Relaxed structures: amorphous SiO2/HfO2 with an oxide layer of 75% Sc and 25% Eu

Each slab has the added oxide between SiO2 below and HfO2 above. Learned potentials melted, quenched and relaxed it. DFT then relaxed only its middle, for up to 12 steps.

A slab (Eu2Hf24O108Sc6Si24), relaxed in r2SCAN:
164
Lattice="10.5 0 0 0 10.5 0 0 0 29" pbc="T T F"
O 5.556 5.339 5.474
O 2.915 6.08 5.501
O 3.831 10.454 5.513
O 4.749 7.971 5.595
O 6.627 9.704 5.617
O 1.243 9.675 5.748
O 7.293 3.114 6.026
Si 4.431 6.442 5.979
O 9.223 9.119 6.016
O 1.045 4.351 6.135
O 0.517 7.113 6.133
Si 5.069 9.499 6.053
Si 2.395 0.167 6.311
O 1.891 1.73 6.366
O 9.864 2.401 6.437
Si 1.555 5.878 6.39
Si 6.113 4.17 6.472
Si 0.204 8.68 6.524
Si 7.862 9.688 6.694
Si 0.844 2.901 6.871
O 4.822 3.277 6.945
Si 8.362 2.306 7.003
O 8.015 0.734 7.183
O 4.457 6.346 7.593
O 5.171 9.845 7.652
O 6.718 4.893 7.811
O 2.683 10.059 7.798
O 7.599 8.615 7.909
O 1.917 5.953 7.971
O 0.293 8.938 8.132
Si 4.509 2.993 8.524
O 8.348 3.036 8.474
O 0.941 3.118 8.484
Si 4.021 10.445 8.634
O 3.85 1.557 8.723
Si 3.371 5.82 8.656
Si 7.117 3.914 9.055
O 3.652 4.265 9.074
O 5.883 2.928 9.392
Si 7.537 8.611 9.528
Si 0.098 8.86 9.716
O 6.91 7.219 10.026
Si 1.063 3.436 10.093
O 3.068 6.496 10.091
O 9.028 8.871 10.094
O 3.863 9.799 10.08
O 6.665 9.834 10.201
O 0.826 10.211 10.234
O 0.716 4.998 10.29
O 7.581 4.742 10.361
O 0.727 7.585 10.415
O 0.208 2.225 10.812
Si 1.596 6.292 10.829
O 2.418 3.322 11.029
Si 6.957 6.039 11.155
Si 0.696 0.797 11.4
Si 3.535 10.146 11.618
O 2.442 0.95 11.799
O 5.577 5.648 11.832
Si 6.435 10.106 11.78
O 4.96 0.316 12.122
Si 2.761 2.606 12.436
O 1.8 6.197 12.41
O 7.933 6.61 12.379
O 3.008 8.919 12.418
O 7.434 0.611 12.507
O 10.434 0.254 12.647
O 6.295 8.711 12.6
O 4.274 2.922 12.836
Sc 6.102 2.101 13.426
Si 7.341 7.702 13.43
O 1.737 2.625 13.655
Sc 2.409 7.518 13.713
Eu 4.989 5.144 13.863
Sc 9.052 0.164 14.021
O 8.33 8.735 14.156
O 8.229 2.035 14.441
O 6.252 7.116 14.514
O 6.159 3.565 14.662
O 3.208 6.079 14.858
O 5.931 0.951 15.187
O 1.034 7.576 15.246
O 3.322 9.225 15.164
Eu 5.538 9.195 15.263
O 0.336 0.255 15.396
Sc 1.256 2.214 15.579
Si 7.347 1.677 15.746
Sc 1.582 5.353 15.901
Hf 1.515 9.296 16.036
O 8.134 0.261 16.142
O 2.789 3.599 16.113
O 0.063 3.755 16.073
O 7.471 2.552 17.123
O 2.083 1.156 17.322
O 5.246 8.868 17.544
O 0.094 5.688 17.647
O 2.657 5.678 17.634
O 0.085 8.901 17.636
Hf 3.899 3.806 17.733
Hf 9.288 3.796 17.714
O 5.154 5.498 17.732
O 8.055 5.484 17.651
O 8.022 8.735 17.739
O 2.69 8.877 17.731
O 4.847 1.989 17.807
Hf 9.188 10.488 17.801
O 10.043 1.852 17.866
Sc 3.795 0.218 18.136
Hf 3.933 7.211 18.139
Hf 9.119 7.128 18.158
O 2.389 3.539 19.047
O 7.639 0.341 19.052
Hf 1.181 1.8 19.119
Hf 6.442 2.047 19.124
Hf 6.621 5.34 19.195
Hf 1.327 5.424 19.23
Hf 6.567 8.966 19.183
O 7.717 3.619 19.339
Hf 1.348 8.945 19.322
O 10.424 3.806 19.527
O 10.403 0.059 19.641
O 2.435 0.194 19.618
O 5.179 3.75 19.647
O 7.674 7.121 19.562
O 2.489 7.184 19.578
O 5.218 0.113 19.655
O 10.435 7.21 19.701
O 5.181 7.285 19.665
O 1.073 1.935 21.31
O 6.323 1.935 21.308
O 1.075 5.436 21.312
O 6.324 5.437 21.309
O 1.077 8.93 21.314
O 6.325 8.933 21.31
O 3.797 1.944 21.503
O 9.046 1.934 21.502
O 3.795 5.446 21.506
O 9.047 5.438 21.506
O 3.797 8.941 21.505
O 9.048 8.935 21.505
Hf 4.912 0.191 21.791
Hf 10.162 0.186 21.792
Hf 4.912 3.694 21.791
Hf 10.162 3.687 21.792
Hf 4.914 7.192 21.794
Hf 10.166 7.187 21.797
Hf 2.326 1.942 22.894
Hf 7.574 1.935 22.892
Hf 2.326 5.442 22.898
Hf 7.577 5.436 22.895
Hf 2.329 8.94 22.898
Hf 7.578 8.935 22.895
O 1.031 0.192 23.267
O 3.472 0.193 23.316
O 6.279 0.19 23.266
O 8.722 0.185 23.317
O 1.03 3.692 23.267
O 3.473 3.693 23.318
O 6.28 3.69 23.266
O 8.722 3.684 23.315
O 1.035 7.186 23.273
O 3.478 7.194 23.325
O 6.285 7.187 23.268
O 8.726 7.187 23.323

A slab (Eu2Hf24O108Sc6Si24), relaxed in r2SCAN:
164
Lattice="10.5 0 0 0 10.5 0 0 0 29" pbc="T T F"
O 7.792 6.409 5.341
O 5.131 6.697 5.449
O 9.318 0.576 5.455
O 4.4 3.028 5.531
O 6.5 4.325 5.494
O 0.735 9.336 5.479
O 9.634 3.344 5.625
O 1.735 3.892 5.716
O 2.828 7.731 5.738
O 7.236 1.981 5.78
O 10.344 5.91 5.832
Si 6.416 5.857 5.916
Si 8.843 1.992 6.115
Si 5.953 2.95 6.096
O 9.013 8.357 6.095
Si 0.259 4.372 6.235
Si 9.833 9.723 6.191
Si 9.035 6.769 6.296
Si 2.049 9.017 6.336
Si 3.193 3.701 6.444
O 2.794 10.474 6.444
Si 3.943 6.858 6.552
O 3.531 5.275 6.925
O 6.294 5.914 7.545
O 3.059 2.506 7.567
O 9.304 1.963 7.684
O 5.747 2.725 7.685
Si 2.815 0.906 7.796
O 4.352 7.884 7.788
O 1.593 8.544 7.819
O 9.842 10.011 7.791
O 0.318 4.396 7.863
O 8.743 6.346 7.869
Si 10.226 0.905 8.518
O 1.346 0.961 8.487
Si 7.461 5.685 8.647
O 3.918 0.04 8.681
O 7.516 4.09 8.964
Si 4.213 8.954 9.025
O 1.66 6.219 9.145
Si 6.224 3.142 9.18
Si 0.761 4.876 9.329
Si 1.616 7.827 9.268
O 5.648 8.869 9.752
O 1.611 3.657 9.969
O 5.21 4.148 9.99
O 7.076 6.559 9.957
O 0.238 8.267 9.959
O 2.987 8.389 9.961
O 9.784 0.994 10.075
O 6.531 1.849 10.121
O 10.009 5.168 10.344
O 8.171 8.964 10.404
Si 6.822 8.06 10.498
Si 9.606 8.54 11.056
O 1.533 1.319 11.332
Si 2.047 2.864 11.306
O 3.631 2.825 11.436
Si 0.009 0.784 11.514
Si 4.792 3.933 11.555
Si 6.282 1.598 11.727
Si 10.107 5.842 11.843
O 9.204 7.21 11.89
O 5.093 0.517 12.024
O 10.209 9.745 11.973
O 1.099 6.369 12.073
O 6.358 7.997 12.081
O 5.994 3.111 12.314
O 4.388 5.253 12.402
O 7.42 0.831 12.611
O 1.539 3.688 12.602
O 9.978 1.625 12.783
O 9.502 4.833 12.998
Hf 6.025 9.68 13.142
Sc 5.366 6.6 13.577
Eu 2.195 5.751 13.769
Hf 0.197 3.138 14.016
O 4.565 8.578 13.955
Sc 8.752 0.782 14.302
O 6.993 6.31 14.592
O 7.435 9.625 14.556
O 8.975 2.722 14.923
Hf 8.744 5.329 14.929
O 1.815 7.651 14.893
O 4.057 6.297 15.117
O 1.599 2.386 15.175
O 0.572 4.817 15.151
O 9.316 7.159 15.214
O 10.355 10.445 15.287
Hf 3.597 8.157 15.73
Sc 7.469 8.021 15.887
Sc 0.202 8.45 15.854
Sc 1.295 0.904 16.369
O 5.478 8.916 16.354
O 2.168 9.558 16.601
O 8.183 4.751 16.672
Eu 1.765 3.912 17.105
O 8.893 8.887 17.073
O 2.971 2.079 17.564
O 0.113 2.128 17.703
O 7.357 2.197 17.833
O 0.544 7.5 17.793
O 6.922 7.359 17.866
Hf 8.845 3.531 18.042
O 3.717 7.85 17.987
O 0.025 4.712 18.096
Hf 5.598 8.89 18.311
Sc 1.846 8.917 18.531
Si 8.898 9.028 18.675
O 5.085 0.225 18.898
O 2.268 5.341 18.852
O 7.489 9.826 19.029
O 10.225 9.93 18.997
O 5.32 5.278 19.271
Hf 0.326 6.243 19.281
O 2.112 0.163 19.405
Hf 6.892 1.301 19.44
Hf 3.578 1.589 19.352
O 8.476 4.929 19.473
Hf 7.019 6.213 19.494
Hf 3.745 6.406 19.529
Hf 0.328 1.296 19.558
O 8.972 7.712 19.725
O 8.93 2.183 19.92
O 5.351 2.478 20.015
O 1.843 2.596 20.024
O 1.9 7.583 20.045
O 5.419 7.776 20.023
O 0.144 1.257 21.622
O 3.641 1.258 21.622
O 7.142 1.258 21.623
O 0.144 6.508 21.614
O 3.644 6.509 21.613
O 7.145 6.509 21.615
O 0.144 3.784 21.812
O 3.641 3.784 21.809
O 7.142 3.785 21.811
O 0.143 9.036 21.811
O 3.649 9.037 21.81
O 7.147 9.038 21.808
Hf 1.892 2.666 22.104
Hf 5.391 2.669 22.101
Hf 8.892 2.669 22.103
Hf 1.896 7.921 22.094
Hf 5.397 7.921 22.095
Hf 8.894 7.92 22.097
Hf 0.144 0.004 23.205
Hf 3.646 0.004 23.204
Hf 7.146 0.005 23.205
Hf 0.145 5.256 23.199
Hf 3.643 5.257 23.197
Hf 7.144 5.257 23.199
O 1.891 1.297 23.58
O 5.389 1.301 23.577
O 8.896 1.299 23.577
O 1.894 4.107 23.628
O 5.391 4.111 23.623
O 8.893 4.109 23.626
O 1.892 6.549 23.567
O 5.394 6.552 23.569
O 8.896 6.55 23.571
O 1.897 9.355 23.624
O 5.399 9.357 23.626
O 8.892 9.356 23.629

A slab (Eu2Hf24O108Sc6Si24), relaxed in r2SCAN:
164
Lattice="10.5 0 0 0 10.5 0 0 0 29" pbc="T T F"
O 3.676 7.601 5.463
O 3.082 10.198 5.597
O 5.307 5.463 5.678
O 2.122 2.226 5.759
O 2.661 4.949 5.753
O 0.123 4.007 5.955
O 5.762 9.239 5.97
Si 3.829 6.07 6.06
Si 4.127 9.036 6.142
O 0.396 0.261 6.188
O 7.866 4.524 6.212
O 7.292 7.121 6.203
Si 1.979 0.696 6.335
O 8.884 2.026 6.313
Si 1.704 3.715 6.316
O 8.358 9.813 6.266
Si 9.169 3.607 6.637
Si 6.698 5.622 6.559
Si 7.172 8.71 6.636
Si 9.377 0.523 6.765
O 3.804 6.419 7.643
O 4.008 9.13 7.758
O 2.336 0.606 7.93
O 1.901 3.538 7.919
O 6.119 5.39 8.111
O 9.402 3.874 8.222
O 7.287 8.563 8.269
O 9.405 0.626 8.392
O 8.967 6.445 8.506
Si 4.685 5.792 8.834
Si 3.455 10.267 8.754
Si 9.754 5.168 9.127
O 0.86 5.498 9.179
Si 8.414 7.812 9.18
O 4.608 0.813 9.277
Si 2.037 4.35 9.287
O 3.61 4.774 9.565
Si 8.875 0.154 9.83
O 9.332 8.995 9.833
O 2.684 9.454 9.905
O 7.329 0.579 9.981
O 5.082 6.79 10.023
O 1.661 3.328 10.449
Si 5.74 0.42 10.477
O 7.613 7.368 10.559
O 5.699 9.281 10.623
O 9.276 4.964 10.666
O 9.793 0.727 11.016
Si 6.04 7.75 11.001
Si 2.438 8.707 11.311
O 2.321 7.127 11.4
O 5.334 1.333 11.71
O 0.977 9.346 11.821
Si 1.501 3.05 12.022
Si 0.326 0.333 12.218
O 1.489 1.448 12.243
Si 9.281 4.587 12.278
Eu 9.572 7.988 12.342
O 3.621 9.241 12.274
Eu 3.954 5.829 12.438
O 5.635 7.225 12.438
O 0.146 3.739 12.534
O 8.01 3.701 12.703
O 2.783 3.626 12.825
O 7.814 8.993 12.81
O 9.303 5.971 13.135
Sc 4.553 2.393 13.296
O 5.511 4.312 13.251
O 10.107 0.023 13.585
Si 4.093 9.485 13.779
Si 6.9 3.723 13.94
O 3.842 0.569 14.053
O 6.329 2.226 14.29
O 2.747 6.007 14.308
Si 7.297 9.127 14.334
O 5.634 9.329 14.27
O 3.21 8.53 14.721
Sc 2.025 4.125 15.028
O 7.692 0.036 15.053
O 7.624 4.349 15.246
Si 2.351 7.243 15.294
O 7.781 7.913 15.284
O 0.846 2.397 15.414
O 3.723 2.823 15.389
O 0.337 4.981 15.379
O 0.803 7.696 15.417
Sc 9.707 0.69 15.52
Sc 9.173 5.843 15.501
Sc 5.71 0.676 15.641
Sc 2.425 1.031 15.621
O 0.886 10.335 16.171
O 3.928 0.021 16.592
O 2.974 6.983 16.777
O 5.923 2.006 17.13
O 9.208 2.018 17.063
O 2.337 4.414 17.146
O 9.307 7.184 17.174
O 6.132 9.826 17.229
O 9.188 9.793 17.206
O 9.238 4.556 17.338
O 5.842 7.327 17.285
Hf 0.446 8.633 17.313
O 5.785 4.475 17.39
O 2.315 1.966 17.456
Hf 0.512 3.148 17.495
Hf 4.102 3.16 17.544
Hf 7.594 8.363 17.522
Hf 4.221 8.615 17.549
Hf 7.531 3.35 17.578
O 2.302 9.144 17.931
Hf 2.426 5.865 18.687
O 0.739 6.981 18.675
Hf 2.354 0.469 18.819
Hf 5.893 0.64 18.825
Hf 9.278 0.614 18.817
Hf 5.801 5.926 18.8
Hf 9.437 5.905 18.83
O 0.471 1.746 18.941
O 4.173 1.742 19.004
O 7.584 1.822 19.001
O 4.053 7.034 19.036
O 7.631 6.971 19.014
O 0.605 4.474 19.175
O 4.011 4.472 19.197
O 0.389 9.758 19.226
O 7.583 4.478 19.253
O 4.285 9.74 19.261
O 7.613 9.705 19.253
O 2.345 0.377 20.891
O 5.845 0.379 20.885
O 9.336 0.378 20.887
O 2.347 5.628 20.895
O 5.849 5.631 20.897
O 9.338 5.629 20.899
O 2.349 3.099 21.084
O 5.846 3.102 21.089
O 9.344 3.103 21.087
O 2.348 8.349 21.086
O 5.851 8.349 21.09
O 9.347 8.349 21.087
Hf 0.597 4.216 21.376
Hf 4.098 4.216 21.377
Hf 7.595 4.219 21.38
Hf 0.597 9.464 21.372
Hf 4.1 9.463 21.37
Hf 7.597 9.465 21.371
Hf 2.347 1.627 22.474
Hf 5.846 1.625 22.474
Hf 9.343 1.628 22.473
Hf 2.348 6.879 22.478
Hf 5.849 6.878 22.483
Hf 9.346 6.879 22.483
O 0.59 0.331 22.843
O 4.099 0.329 22.843
O 7.592 0.332 22.845
O 0.598 2.772 22.896
O 4.095 2.771 22.903
O 7.595 2.774 22.903
O 0.598 5.582 22.85
O 4.098 5.581 22.852
O 7.594 5.582 22.861
O 0.598 8.025 22.901
O 4.098 8.024 22.901
O 7.6 8.027 22.905

A slab (Eu2Hf24O108Sc6Si24), relaxed in r2SCAN:
164
Lattice="10.5 0 0 0 10.5 0 0 0 29" pbc="T T F"
O 2.317 4.683 5.222
O 4.77 3.497 5.415
O 10.159 4.002 5.384
O 4.715 6.122 5.493
O 7.372 3.883 5.774
Si 3.841 4.795 5.814
O 1.594 2.268 5.996
Si 1.159 3.825 6.011
O 6.919 7.622 6.026
O 6.469 1.469 6.248
Si 6.066 3.047 6.298
Si 8.874 3.632 6.336
O 2.811 0.039 6.368
O 8.157 9.908 6.369
Si 5.41 7.195 6.503
O 8.982 2.022 6.629
O 4.389 8.449 6.571
O 9.612 7.793 6.783
Si 7.846 0.887 6.925
Si 8.081 8.376 6.91
Si 2.26 1.358 7.145
Si 3.17 9.232 7.261
O 3.602 4.779 7.413
O 1.856 8.238 7.428
O 1.033 4.197 7.597
O 8.996 4.578 7.659
O 5.712 3.369 7.87
Si 0.318 7.854 7.904
O 3.384 2.216 7.957
O 5.585 6.609 8.018
O 1.217 0.791 8.247
Si 4.162 3.597 8.356
O 7.768 0.681 8.511
Si 10.361 4.846 8.511
O 7.567 8.204 8.469
O 3.718 9.927 8.638
O 0.245 6.421 8.677
O 10.392 9.069 8.88
Si 6.313 7.503 9.184
Si 6.901 1.582 9.509
Si 0.605 10.388 9.494
O 5.479 0.936 9.56
O 4.208 4.056 9.841
O 5.566 8.762 9.84
Si 4.66 10.075 9.947
O 10.256 4.276 10.021
O 10.056 0.837 10.299
O 7.385 2.739 10.377
O 6.647 6.507 10.403
O 1.518 9.713 10.678
Si 4.115 3.812 11.427
O 4.247 10.366 11.476
Si 10.093 4.293 11.664
O 4.765 2.386 11.779
O 2.623 4.067 11.828
Si 5.819 6.372 11.787
O 4.484 7.317 11.756
Si 9.933 1.238 11.872
O 5.297 4.817 12.027
O 0.107 2.74 12.139
Si 1.067 9.266 12.224
O 8.61 4.532 12.251
O 0.41 5.466 12.431
O 8.505 1.175 12.515
O 10.385 8.262 12.543
Si 4.493 0.999 12.702
Eu 7.03 2.81 12.695
O 0.526 0.309 12.752
O 2.462 8.774 12.92
O 6.703 6.559 13.099
Si 3.846 7.965 13.141
Sc 2.191 5.157 13.395
O 5.88 0.993 13.486
O 3.116 1.228 13.488
Eu 9.048 6.642 13.533
Sc 1.382 1.956 13.925
O 5.004 8.82 13.865
O 3.563 6.616 14.008
O 3.919 4.057 14.235
O 1.469 3.845 14.618
O 6.914 4.084 14.628
O 7.768 8.822 14.554
Hf 5.374 5.361 14.653
Si 6.205 8.49 14.951
O 9.484 5.571 15.441
O 5.975 7.024 15.565
O 9.024 1.892 15.675
Sc 7.915 0.043 15.753
O 1.555 1.809 15.941
Sc 8.501 3.931 15.894
Hf 3.122 3.401 15.958
O 6.026 9.582 16.156
O 4.538 2.134 16.457
O 4.675 4.911 16.505
O 9.579 10.209 16.945
Hf 10.482 1.635 17.144
O 9.832 3.671 17.546
O 2.092 4.202 17.54
O 7.157 0.563 17.727
O 7.151 3.82 17.683
O 9.419 7.357 17.728
Sc 0.165 5.613 17.756
O 1.477 7.324 17.776
O 1.332 0.178 17.979
Hf 5.713 2.069 17.982
Hf 0.201 8.92 18.109
Sc 5.666 9.252 18.146
Hf 5.681 5.399 18.207
O 6.52 7.249 18.155
O 3.82 8.8 18.728
O 4.646 0.633 18.818
O 4.75 3.532 18.936
O 9.536 1.787 19.097
O 4.058 5.869 19.207
Hf 2.786 0.187 19.34
Hf 8.472 3.682 19.298
Hf 8.17 7.238 19.324
Hf 8.227 0.309 19.437
Hf 2.858 3.966 19.369
O 9.38 5.475 19.356
Hf 2.7 7.289 19.359
O 9.376 9.11 19.562
O 2.092 2.097 19.773
O 1.575 5.53 19.844
O 6.874 9.165 19.834
O 7.045 2.079 19.858
O 6.961 5.399 19.857
O 1.558 9.008 19.88
O 2.889 0.301 21.484
O 8.141 0.294 21.492
O 2.887 3.803 21.488
O 8.138 3.8 21.492
O 2.883 7.31 21.486
O 8.135 7.299 21.491
O 0.364 0.302 21.679
O 5.615 0.301 21.685
O 0.362 3.803 21.68
O 5.615 3.801 21.686
O 0.359 7.303 21.68
O 5.61 7.301 21.683
Hf 1.48 2.052 21.97
Hf 6.73 2.05 21.978
Hf 1.476 5.554 21.971
Hf 6.727 5.553 21.976
Hf 1.479 9.053 21.968
Hf 6.728 9.051 21.976
Hf 4.143 0.299 23.07
Hf 9.398 0.298 23.072
Hf 4.143 3.8 23.073
Hf 9.395 3.8 23.073
Hf 4.14 7.302 23.071
Hf 9.393 7.301 23.072
O 2.851 2.053 23.441
O 8.104 2.053 23.447
O 2.847 5.556 23.442
O 8.101 5.553 23.446
O 8.101 9.05 23.449
O 2.85 9.057 23.442
O 0.044 2.05 23.493
O 5.291 2.05 23.498
O 0.041 5.552 23.495
O 5.288 5.551 23.499
O 5.291 9.049 23.498
O 0.043 9.051 23.495

A slab (Eu2Hf24O108Sc6Si24), relaxed in r2SCAN:
164
Lattice="10.5 0 0 0 10.5 0 0 0 29" pbc="T T F"
O 1.498 8.148 5.239
O 9.318 9.075 5.341
O 4.139 8.991 5.369
O 6.758 9.815 5.608
O 3.448 6.298 5.659
Si 2.994 7.885 5.842
Si 0.307 8.926 6.03
O 0.81 10.486 6.133
Si 5.265 9.789 6.295
Si 8.231 9.89 6.267
O 5.073 0.924 6.469
O 8.931 0.849 6.658
O 4.364 3.748 6.699
O 0.397 2.699 6.911
Si 3.603 5.219 6.919
Si 0.012 1.104 7.021
Si 4.455 2.186 7.306
O 2.082 4.79 7.35
O 2.825 8.132 7.449
O 10.45 8.149 7.448
O 2.952 1.601 7.504
O 5.263 8.869 7.672
O 8.076 9.159 7.7
Si 1.056 3.74 8.02
O 4.382 6.175 8.027
O 8.307 6.559 8.119
Si 4.171 7.804 8.308
Si 9.045 8.014 8.278
O 0.596 0.721 8.52
O 5.297 2.321 8.705
Si 2.056 1.378 8.838
O 6.665 4.502 8.82
O 10.365 4.466 8.826
O 1.795 2.918 9.245
Si 7.425 5.868 9.304
Si 6.016 3.335 9.745
O 9.366 8.261 9.829
O 2.983 0.454 9.889
O 6.416 7.03 9.898
O 3.943 7.847 9.894
O 8.471 0.251 10.41
Si 9.973 4.779 10.394
O 8.488 5.423 10.447
O 7.184 2.745 10.632
O 4.818 3.831 10.776
Si 5.318 7.84 10.786
O 5.37 9.558 10.821
Si 8.976 9.338 10.963
Si 4.051 0.098 11.066
O 10.05 3.386 11.215
O 0.431 5.818 11.226
Sc 8.656 1.877 11.454
O 4.94 1.348 11.633
O 2.669 2.438 11.902
Si 4.215 2.828 11.92
O 7.846 8.719 11.948
O 10.3 9.682 11.851
O 5.234 7.358 12.287
O 3.451 9.92 12.425
O 2.606 5.458 12.588
Si 1.196 6.225 12.611
Sc 6.544 9.92 12.626
O 1.314 7.819 12.865
Eu 1.045 3.252 13.007
O 7.487 1.106 13.136
Si 0.385 9.127 13.238
O 4.597 3.472 13.373
O 9.8 1.951 13.486
Eu 4.437 5.858 13.688
O 1.325 10.353 13.819
O 0.462 5.492 13.909
Si 2.92 10.246 13.924
Si 8.407 1.835 14.275
O 9.831 8.729 14.354
O 6.21 9.204 14.48
O 3.759 0.998 14.583
O 7.836 3.306 14.626
O 2.153 3.379 15.059
O 3.266 9.125 15.055
O 7.565 6.831 15.217
Hf 4.137 2.908 15.325
O 5.476 4.54 15.442
Si 6.431 7.955 15.523
O 5.078 7.107 15.558
O 8.363 1.03 15.703
Sc 9.523 7.369 15.708
O 3.006 5.758 15.77
Hf 7.606 4.739 15.945
Hf 1.161 5.051 15.911
Sc 4.949 10.207 15.929
O 5.803 1.559 16.142
O 9.493 5.282 16.073
O 0.844 7.199 16.716
Si 7.3 1.526 16.83
Sc 2.422 8.657 16.89
O 6.405 8.846 16.911
Hf 4.585 5.677 17.041
O 4.027 3.503 17.29
O 8.889 8.247 17.426
O 7.672 2.973 17.522
O 3.805 10.157 17.503
O 6.659 5.45 17.583
O 0.94 4.228 17.665
O 3.745 7.492 17.904
O 0.98 9.606 18.061
O 7.39 0.568 18.16
Hf 10.437 7.957 18.658
Hf 7.413 8.981 18.748
O 4.224 5.355 19.013
O 9.465 6.185 19.082
Hf 4.04 3.258 19.262
Hf 4.113 0.081 19.438
O 2.649 1.523 19.393
O 5.361 1.683 19.415
Hf 0.483 4.816 19.425
Hf 7.537 5.488 19.429
O 1.518 6.653 19.403
Sc 0.764 0.591 19.503
O 6.826 7.249 19.456
O 9.504 1.454 19.557
Hf 7.7 2.179 19.578
Hf 3.412 7.023 19.765
O 9.256 9.062 19.883
O 5.742 9.452 19.939
O 6.171 3.936 19.972
O 9.049 3.922 19.964
O 2.678 9.081 20.025
O 2.268 4.019 20.062
O 0.581 0.128 21.608
O 4.066 0.12 21.602
O 7.586 0.122 21.607
O 0.583 5.377 21.602
O 4.082 5.373 21.605
O 7.564 5.376 21.607
O 4.075 2.844 21.789
O 7.571 2.849 21.795
O 0.576 2.854 21.805
O 0.581 8.1 21.794
O 4.079 8.096 21.797
O 7.582 8.1 21.805
Hf 2.329 3.967 22.086
Hf 5.821 3.969 22.09
Hf 9.323 3.965 22.088
Hf 2.33 9.217 22.088
Hf 5.829 9.211 22.086
Hf 9.333 9.219 22.094
Hf 0.577 1.381 23.191
Hf 4.073 1.38 23.183
Hf 7.574 1.383 23.185
Hf 0.581 6.633 23.185
Hf 4.078 6.629 23.189
Hf 7.577 6.629 23.191
O 5.823 0.089 23.55
O 2.325 0.089 23.563
O 9.331 0.091 23.565
O 2.33 2.531 23.614
O 5.821 2.53 23.614
O 9.319 2.53 23.613
O 2.33 5.34 23.557
O 5.823 5.337 23.568
O 9.326 5.339 23.554
O 2.328 7.781 23.615
O 5.828 7.779 23.616
O 9.333 7.779 23.617

A slab (Eu2Hf24O108Sc6Si24), relaxed in r2SCAN:
164
Lattice="10.5 0 0 0 10.5 0 0 0 29" pbc="T T F"
O 9.98 6.447 5.202
O 8.835 9.25 5.223
O 1.002 4.284 5.548
O 8.344 1.584 5.63
Si 9.176 7.733 5.841
O 8.813 4.104 5.944
O 4.013 0.08 6.004
O 3.7 4.014 5.966
Si 10.143 5.045 6.043
O 7.734 7.048 6.033
O 5.351 8.254 5.997
O 2.123 1.965 6.069
Si 8.335 0.041 6.152
O 6.27 3.27 6.214
Si 2.203 3.553 6.374
O 1.362 9.98 6.428
Si 7.845 2.907 6.465
O 6.756 10.362 6.491
O 5.545 5.747 6.584
Si 5.262 9.753 6.62
Si 2.582 0.539 6.656
Si 6.294 7.138 6.714
Si 5.084 4.227 6.782
O 10.095 8.07 7.138
O 9.394 0.018 7.407
Si 0.196 9.522 7.493
O 10.331 5.324 7.645
O 1.98 3.914 7.962
O 7.871 2.614 8.08
O 4.989 9.603 8.207
O 2.798 0.661 8.256
O 6.611 7.559 8.261
O 4.756 4.007 8.352
Si 0.583 4.335 8.692
O 10.26 2.956 8.864
O 0.914 9.46 8.942
Si 5.918 8.68 9.17
Si 1.908 0.132 9.558
Si 7.322 2.482 9.578
O 5.758 1.894 9.67
Si 5.199 3.465 9.823
O 0.713 5.114 10.046
O 6.759 3.961 10.138
O 6.983 9.452 10.101
O 0.8 1.1 10.233
O 2.735 6.767 10.242
O 5.022 7.85 10.197
O 8.524 1.728 10.347
Si 10.101 2.178 10.29
O 2.952 10.277 10.766
O 4.078 3.75 10.995
Si 1.366 6.235 10.951
Si 3.955 7.245 11.165
O 0.419 7.368 11.45
O 10.3 3.074 11.621
Si 6.809 9.454 11.733
O 5.386 10.21 12.047
O 4.547 6.012 12.111
Si 3.763 9.926 12.145
O 2.053 5.332 12.201
Si 3.589 4.641 12.298
O 3.584 8.304 12.323
O 8.097 10.299 12.277
O 6.951 7.998 12.425
Eu 9.495 8.078 12.932
Si 10.436 2.596 13.182
O 1.043 1.45 13.261
O 3.434 0.075 13.563
O 8.971 1.977 13.637
O 9.53 5.95 13.576
Si 8.482 0.447 13.763
O 3.588 4.127 13.782
Sc 5.733 6.881 13.838
O 7.013 5.522 14.138
Sc 1.036 5.792 14.14
O 0.367 3.766 14.207
O 9.636 9.942 14.253
O 0.775 7.722 14.377
O 7.163 0.266 14.672
Sc 5.148 0.299 14.843
Sc 2.306 1.368 14.753
Si 8.437 5.866 14.797
O 5.595 8.571 14.859
O 8.323 7.519 15.242
O 4.24 1.981 15.303
Sc 3.591 3.975 15.892
O 4.954 5.636 15.945
O 8.96 4.918 15.96
O 1.733 5.382 16.013
Eu 0.205 8.996 16.048
Hf 7.098 8.937 16.141
O 1.761 0.072 16.225
O 1.875 2.671 16.327
Sc 0.143 3.874 16.333
O 5.644 10.321 16.8
O 8.681 9.979 16.88
O 6.646 7.677 17.716
Hf 5.125 6.134 17.796
Hf 1.826 1.202 17.911
O 10.34 2.279 17.895
O 3.442 4.823 17.934
O 0.386 7.626 17.886
O 3.718 2.228 18.039
O 3.552 7.402 18.022
O 0.242 4.85 18.065
Hf 1.774 6.078 18.22
O 7.09 1.775 18.256
Hf 5.166 0.838 18.438
Hf 8.945 0.806 18.403
O 0.364 10.335 18.667
O 3.227 10.337 18.736
O 5.685 4.581 19.018
Hf 7.131 3.334 19.631
Hf 3.519 3.54 19.574
Hf 10.483 3.616 19.607
O 8.691 4.466 19.641
Hf 7.084 8.325 19.645
Hf 3.713 8.62 19.603
Hf 10.4 8.562 19.576
O 5.564 9.743 19.588
O 8.537 9.732 19.565
O 1.828 2.227 19.877
O 1.875 4.815 19.895
O 1.82 7.649 20.021
O 8.923 1.999 20.116
O 5.247 2.181 20.119
O 5.306 7.25 20.059
O 8.828 7.328 20.094
O 0.065 3.284 21.705
O 3.564 3.283 21.709
O 7.069 3.288 21.711
O 0.07 8.534 21.718
O 3.579 8.537 21.716
O 7.075 8.539 21.721
O 0.07 0.76 21.9
O 3.57 0.761 21.906
O 7.071 0.764 21.912
O 0.07 6.013 21.904
O 3.57 6.014 21.904
O 7.07 6.014 21.911
Hf 1.819 1.878 22.19
Hf 5.319 1.879 22.197
Hf 8.821 1.879 22.194
Hf 1.821 7.129 22.199
Hf 5.322 7.13 22.203
Hf 8.822 7.133 22.204
Hf 0.068 4.543 23.288
Hf 3.567 4.543 23.29
Hf 7.069 4.544 23.295
Hf 0.072 9.797 23.296
Hf 3.571 9.795 23.298
Hf 7.072 9.796 23.302
O 1.818 0.447 23.721
O 5.318 0.446 23.726
O 8.825 0.448 23.723
O 1.817 3.254 23.659
O 5.317 3.253 23.664
O 8.819 3.255 23.663
O 1.819 5.693 23.719
O 5.316 5.693 23.726
O 8.821 5.694 23.724
O 1.824 8.505 23.668
O 5.322 8.507 23.672
O 8.822 8.506 23.676
